Relaxed structures: F-43m TaRuSb(110) on F-43m AlP(110)

3 cells of TaRuSb(110) on 4 of AlP(110), with [1-1-2] along [1-10]; the film is strained by +2.7% and +2.7% in the plane and −2.7% along its normal. The learned potential PET-MAD placed the film on the substrate, for up to three pairs of terminations. DFT then relaxed up to 6 Å on each side of the interface, with the rest of the substrate held and the rest of the film rigid, and the same atoms of each slab alone.

The interface (40 Al, 40 P, 33 Ru, 33 Sb and 33 Ta atoms), relaxed in r2SCAN+rVV10:
179
Lattice="7.7267 0 0 0 10.9272 0 0 0 56" pbc="T T F"
P 3.858 1.223 7.564
P 7.722 1.223 7.564
P 3.858 6.686 7.564
P 7.722 6.686 7.564
Al 1.927 2.326 8.172
Al 5.791 2.326 8.172
Al 1.927 7.79 8.172
Al 5.791 7.79 8.172
Al 3.863 0.003 9.586
Al 7.726 0.003 9.586
Al 3.863 5.467 9.586
Al 7.726 5.467 9.586
P 1.93 4.099 9.681
P 5.793 4.099 9.681
P 1.93 9.562 9.681
P 5.793 9.562 9.681
P 0 1.342 11.58
P 3.863 1.342 11.58
Al 1.933 2.717 11.618
Al 5.796 2.717 11.618
P 0 6.806 11.58
P 3.863 6.806 11.58
Al 1.933 8.181 11.618
Al 5.796 8.181 11.618
Al 0 0 13.526
Al 3.863 0 13.526
P 1.932 4.098 13.526
P 5.795 4.098 13.526
Al 0 5.464 13.526
Al 3.863 5.464 13.526
P 1.932 9.561 13.526
P 5.795 9.561 13.526
P 0 1.366 15.458
P 3.863 1.366 15.458
Al 1.932 2.732 15.458
Al 5.795 2.732 15.458
P 0 6.83 15.458
P 3.863 6.83 15.458
Al 1.932 8.195 15.458
Al 5.795 8.195 15.458
Al 0 0 17.389
Al 3.863 0 17.389
P 1.932 4.098 17.389
P 5.795 4.098 17.389
Al 0 5.464 17.389
Al 3.863 5.464 17.389
P 1.932 9.561 17.389
P 5.795 9.561 17.389
P 0 1.366 19.321
P 3.863 1.366 19.321
Al 1.932 2.732 19.321
Al 5.795 2.732 19.321
P 0 6.83 19.321
P 3.863 6.83 19.321
Al 1.932 8.195 19.321
Al 5.795 8.195 19.321
P 5.789 4.137 21.209
Al 0.013 5.471 21.243
P 5.781 9.586 21.244
Al 3.809 -0.001 21.263
P 1.945 4.127 21.27
Al 3.859 5.505 21.275
P 1.937 9.486 21.298
Al 0.042 10.893 21.253
Al 5.793 2.587 22.963
P 0.061 1.389 23.136
Al 5.813 8.172 23.133
P 3.783 1.419 23.169
P 0.006 6.816 23.187
Al 1.893 2.865 23.264
P 3.889 6.797 23.274
Al 1.941 8.202 23.326
P 5.962 9.668 24.916
Al 3.918 10.78 24.929
P 5.884 3.666 25
Al 7.612 5.325 24.986
Al 4.114 5.304 25.128
P 1.897 9.689 25.164
Al 7.72 0.426 25.303
P 1.968 4.202 25.419
Ru 6.218 2.13 27.065
Ta 5.76 10.216 27.239
Sb 3.428 1.246 27.287
Ta 0.879 2.88 27.262
Ru 0.762 5.645 27.345
Sb 0.577 8.351 27.301
Ru 3.226 9.283 27.302
Ta 3.173 6.685 27.408
Sb 5.995 4.788 27.488
Sb 7.189 1.093 29.347
Ru 2.003 2.044 29.431
Ta 4.613 2.95 29.365
Sb 2.055 4.718 29.446
Ru 4.55 5.712 29.419
Sb 4.609 8.421 29.406
Ta 1.986 10.21 29.373
Ta 7.175 6.634 29.458
Ru 7.119 9.343 29.475
Sb 3.342 1.099 31.522
Ru 5.863 2.062 31.477
Ta 0.706 2.942 31.509
Sb 5.912 4.751 31.531
Ru 0.718 5.702 31.528
Ta 3.278 6.619 31.532
Sb 0.76 8.405 31.54
Ru 3.279 9.334 31.518
Ta 5.854 10.254 31.514
Sb 7.193 1.112 33.629
Ru 1.994 2.056 33.631
Ta 4.571 2.964 33.634
Sb 2.042 4.754 33.629
Ru 4.57 5.699 33.631
Ta 7.147 6.607 33.634
Sb 4.617 8.396 33.629
Ru 7.145 9.341 33.631
Ta 1.996 10.249 33.634
Sb 3.33 1.112 35.741
Ru 5.857 2.056 35.743
Ta 0.708 2.964 35.745
Sb 5.905 4.754 35.741
Ru 0.706 5.699 35.743
Ta 3.284 6.607 35.745
Sb 0.754 8.396 35.741
Ru 3.282 9.341 35.743
Ta 5.859 10.249 35.745
Sb 7.193 1.112 37.852
Ru 1.994 2.056 37.855
Ta 4.571 2.964 37.857
Sb 2.042 4.754 37.852
Ru 4.57 5.699 37.855
Ta 7.147 6.607 37.857
Sb 4.617 8.396 37.852
Ru 7.145 9.341 37.855
Ta 1.996 10.249 37.857
Sb 3.33 1.112 39.964
Ru 5.857 2.056 39.966
Ta 0.708 2.964 39.968
Sb 5.905 4.754 39.964
Ru 0.706 5.699 39.966
Ta 3.284 6.607 39.968
Sb 0.754 8.396 39.964
Ru 3.282 9.341 39.966
Ta 5.859 10.249 39.968
Sb 7.193 1.112 42.076
Ru 1.994 2.056 42.078
Ta 4.571 2.964 42.08
Sb 2.042 4.754 42.076
Ru 4.57 5.699 42.078
Ta 7.147 6.607 42.08
Sb 4.617 8.396 42.076
Ru 7.145 9.341 42.078
Ta 1.996 10.249 42.08
Sb 3.327 1.114 44.203
Ru 5.861 2.053 44.167
Ta 0.697 2.972 44.154
Sb 5.903 4.757 44.203
Ru 0.71 5.696 44.167
Ta 3.272 6.614 44.154
Sb 0.752 8.399 44.203
Ru 3.285 9.338 44.167
Ta 5.848 10.257 44.154
Sb 7.217 1.094 46.224
Sb 2.066 4.736 46.224
Sb 4.642 8.379 46.224
Ru 1.957 2.081 46.298
Ru 4.532 5.723 46.298
Ru 7.108 9.365 46.298
Ta 4.601 2.944 46.36
Ta 7.176 6.586 46.36
Ta 2.025 10.229 46.36
Ru 5.916 2.013 48.256
Ta 0.697 2.969 48.265
Ru 0.765 5.655 48.256
Ta 3.273 6.611 48.265
Ru 3.341 9.297 48.256
Ta 5.849 10.254 48.265
Sb 3.261 1.158 48.548
Sb 5.837 4.801 48.548
Sb 0.686 8.443 48.548

The strained slab of F-43m TaRuSb(110) alone (33 Ru, 33 Sb and 33 Ta atoms), relaxed in r2SCAN+rVV10:
99
Lattice="7.7267 0 0 0 10.9272 0 0 0 34.56" pbc="T T F"
Sb 3.182 1.254 6.524
Sb 5.757 4.896 6.524
Sb 0.606 8.539 6.524
Ru 5.902 2.059 6.859
Ta 0.673 3.018 6.874
Ru 0.751 5.701 6.859
Ta 3.248 6.661 6.874
Ru 3.326 9.344 6.859
Ta 5.824 10.303 6.874
Ru 1.957 2.121 8.821
Ta 4.611 2.973 8.757
Ru 4.532 5.764 8.821
Ta 7.187 6.616 8.757
Ru 7.108 9.406 8.821
Ta 2.035 10.258 8.757
Sb 7.211 1.133 8.889
Sb 2.06 4.776 8.889
Sb 4.636 8.418 8.889
Sb 3.323 1.153 10.928
Sb 5.898 4.795 10.928
Sb 0.747 8.437 10.928
Ru 5.856 2.094 10.959
Ta 0.691 3.01 10.964
Ru 0.705 5.736 10.959
Ta 3.266 6.652 10.964
Ru 3.281 9.379 10.959
Ta 5.842 10.295 10.964
Sb 7.189 1.149 13.054
Ru 1.99 2.094 13.057
Ta 4.568 3.002 13.059
Sb 2.038 4.792 13.054
Ru 4.566 5.736 13.057
Ta 7.143 6.644 13.059
Sb 4.614 8.434 13.054
Ru 7.141 9.379 13.057
Ta 1.992 10.287 13.059
Sb 3.326 1.149 15.166
Ru 5.854 2.094 15.168
Ta 0.704 3.002 15.171
Sb 5.902 4.792 15.166
Ru 0.703 5.736 15.168
Ta 3.28 6.644 15.171
Sb 0.75 8.434 15.166
Ru 3.278 9.379 15.168
Ta 5.855 10.287 15.171
Sb 7.189 1.149 17.278
Ru 1.99 2.094 17.28
Ta 4.568 3.002 17.282
Sb 2.038 4.792 17.278
Ru 4.566 5.736 17.28
Ta 7.143 6.644 17.282
Sb 4.614 8.434 17.278
Ru 7.141 9.379 17.28
Ta 1.992 10.287 17.282
Sb 3.326 1.149 19.389
Ru 5.854 2.094 19.392
Ta 0.704 3.002 19.394
Sb 5.902 4.792 19.389
Ru 0.703 5.736 19.392
Ta 3.28 6.644 19.394
Sb 0.75 8.434 19.389
Ru 3.278 9.379 19.392
Ta 5.855 10.287 19.394
Sb 7.189 1.149 21.501
Ru 1.99 2.094 21.503
Ta 4.568 3.002 21.505
Sb 2.038 4.792 21.501
Ru 4.566 5.736 21.503
Ta 7.143 6.644 21.505
Sb 4.614 8.434 21.501
Ru 7.141 9.379 21.503
Ta 1.992 10.287 21.505
Sb 3.323 1.152 23.629
Ru 5.857 2.091 23.593
Ta 0.693 3.01 23.579
Sb 5.899 4.794 23.629
Ru 0.706 5.734 23.593
Ta 3.269 6.652 23.579
Sb 0.748 8.437 23.629
Ru 3.282 9.376 23.593
Ta 5.844 10.294 23.579
Sb 7.214 1.132 25.65
Sb 2.062 4.774 25.65
Sb 4.638 8.416 25.65
Ru 1.953 2.118 25.723
Ru 4.529 5.761 25.723
Ru 7.104 9.403 25.723
Ta 4.597 2.982 25.786
Ta 7.172 6.624 25.786
Ta 2.021 10.266 25.786
Ru 5.912 2.05 27.681
Ta 0.694 3.007 27.691
Ru 0.761 5.693 27.681
Ta 3.269 6.649 27.691
Ru 3.337 9.335 27.681
Ta 5.845 10.291 27.691
Sb 3.257 1.196 27.973
Sb 5.833 4.838 27.973
Sb 0.682 8.481 27.973
